Relaxed point defects in K2CuVSe4 (Fddd)

Each is one defect in a periodic cell, named by the atoms that it adds and removes. Nearby atoms may have rearranged, and its site needn't be the most stable one. Unless it was free, the lattice is the bulk crystal's, which may come from another functional.

One Se vacancy (Cu8K16Se31V8), relaxed in r2SCAN+rVV10:
63
Lattice="11.1741 0 0 0 13.1656 0 0 -19.7484 11.6154" pbc="T T T"
K 2.086 -1.654 1.285
K 7.683 -1.683 1.306
K 4.876 4.943 1.311
K 10.492 4.94 1.428
Se 2.15 2.934 1.451
Se 4.826 0.29 1.564
Se 10.359 0.263 1.599
Se 7.794 2.98 1.605
Se 2.02 6.886 1.6
Se 7.597 6.869 1.63
Se 4.99 9.542 1.586
Se 10.566 9.54 1.587
V 3.485 1.647 2.827
V 0.707 -4.942 2.921
Cu 3.5 -4.94 2.929
V 6.293 -4.941 2.938
Cu 9.085 -4.945 2.936
Cu 0.694 1.633 2.861
Cu 6.281 1.647 2.904
V 9.075 1.622 2.932
Se 2.01 -3.59 4.236
Se 2.205 0.311 4.164
Se 4.767 3.002 4.174
Se 4.982 -6.261 4.277
Se 10.577 -6.28 4.256
Se 7.603 -3.597 4.258
Se 7.744 0.315 4.262
Se 10.409 2.939 4.256
K 10.443 -1.687 4.55
K 2.097 4.919 4.51
K 7.666 4.9 4.541
K 4.876 -1.676 4.551
K 0.764 -5.021 7.034
K 3.563 -11.51 7.083
K 9.058 -11.533 7.136
K 6.355 -4.921 7.125
Se 0.676 -0.151 7.275
Se 6.387 -9.62 7.415
Se 0.817 -9.535 7.394
Se 8.997 -6.953 7.374
Se 3.466 -6.934 7.383
Se 6.253 -0.432 7.442
Se 9.304 -3.18 7.527
Se 3.544 -3.059 7.461
Cu 2.152 -1.524 8.549
V 10.499 -1.485 8.51
Cu 4.922 -8.267 8.746
V 7.711 -8.274 8.724
V 2.126 -8.217 8.723
Cu 10.507 -8.214 8.737
V 4.903 -14.887 8.771
Cu 7.733 -14.927 8.81
Se 0.821 -6.825 10.021
Se 6.207 -16.204 10.121
Se 3.551 -13.533 10.053
Se 3.406 -9.569 10.067
Se 9.034 -9.587 10.056
Se 6.42 -6.923 10.055
Se 9.297 -13.628 10.185
K 0.713 -11.539 10.326
K 3.594 -5.037 10.321
K 6.355 -11.613 10.351
K 9.111 -4.945 10.38
